Relaxed surfaces of KPrS2 (R-3m)

Miller indices refer to the conventional cell with roughly a = 4.2 Å, c = 21.9 Å. A slab's termination, or an adsorbate's site, needn't be the most stable one. Unless it was free, the lattice is the bulk crystal's, which may come from another functional.

A (10-14) slab (5 K, 5 Pr and 10 S atoms), relaxed in r2SCAN+rVV10:
20
Lattice="4.2065 0 0 0 8.7608 0 0 0 27.9889" pbc="T T F"
K 2.103 2.693 7.791
S 0 5.146 7.806
S 0 0.225 8.077
Pr 2.103 6.976 8.111
Pr 0 0.394 10.931
S 2.103 7.148 10.861
K 0 4.711 10.969
S 2.103 2.325 11.103
S 0 0.401 13.824
Pr 2.103 2.361 13.994
K 2.103 6.741 13.994
S 0 4.32 14.165
S 2.103 2.397 16.886
K 0 0.01 17.02
Pr 0 4.327 17.058
S 2.103 6.335 17.128
S 0 4.496 19.912
Pr 2.103 6.506 19.878
K 2.103 2.028 20.198
S 0 8.336 20.183

A (10-17) slab (14 K, 14 Pr and 28 S atoms), relaxed in r2SCAN+rVV10:
56
Lattice="8.413 0 0 -2.1033 11.1988 0 0 0 32.1623" pbc="T T F"
K 6.308 10.832 7.777
S -0.04 8.786 8.609
S 4.247 8.784 8.609
Pr 2.101 6.946 9.155
Pr 6.312 6.886 9.24
S 0.021 5.044 9.372
S 4.185 5.067 9.392
K 2.138 2.832 10.136
K 6.272 2.829 10.131
S -0.002 0.522 10.842
S 4.208 0.522 10.948
Pr 0.017 9.805 11.269
Pr 4.19 9.802 11.271
S 2.1 7.853 11.761
S 6.312 7.861 11.813
K 0.009 5.534 12.561
K 4.197 5.539 12.563
S 2.102 3.256 13.324
S 6.311 3.26 13.316
Pr -0.001 1.329 13.675
Pr 4.207 1.319 13.695
S -0.011 10.593 14.055
S 4.217 10.591 14.06
K 2.1 8.317 14.914
K 6.313 8.32 14.926
S 0.003 6.02 15.73
S 4.203 6.014 15.703
Pr 2.105 4.075 16.085
Pr 6.308 4.082 16.077
S -0.003 2.137 16.432
S 4.21 2.143 16.459
K -0.003 11.036 17.236
K 4.209 11.039 17.248
S 2.093 8.765 18.103
S 6.32 8.763 18.107
Pr 0.001 6.828 18.488
Pr 4.206 6.838 18.467
S 2.102 4.897 18.846
S 6.311 4.901 18.838
K -0.009 2.623 19.601
K 4.216 2.618 19.6
S 2.101 0.296 20.349
S 6.313 0.304 20.402
Pr 2.12 9.554 20.891
Pr 6.293 9.55 20.893
S 4.205 7.635 21.214
S 0.002 7.635 21.32
K 2.141 5.328 22.032
K 6.275 5.325 22.027
S -0.021 3.113 22.79
S 4.228 3.09 22.77
Pr 2.101 1.271 22.923
Pr 6.312 1.211 23.007
S 2.063 10.572 23.553
S 6.35 10.57 23.554
K 0.002 8.524 24.386

A (0001) slab (4 K, 4 Pr and 8 S atoms), relaxed in r2SCAN+rVV10:
16
Lattice="4.2065 0 0 0 7.2859 0 0 0 30.142" pbc="T T F"
K 0 0.043 8.093
S 2.103 6.105 9.825
S 0 2.394 9.905
Pr 0 4.828 11.369
Pr 2.103 1.23 11.466
S 2.103 3.674 12.954
S 0 7.245 12.98
K 0 2.437 15.075
K 2.103 6.063 15.067
S 2.103 1.255 17.162
S 0 4.826 17.188
Pr 0 7.27 18.676
Pr 2.103 3.672 18.773
S 2.103 6.106 20.237
S 0 2.395 20.317
K 2.103 1.171 22.049
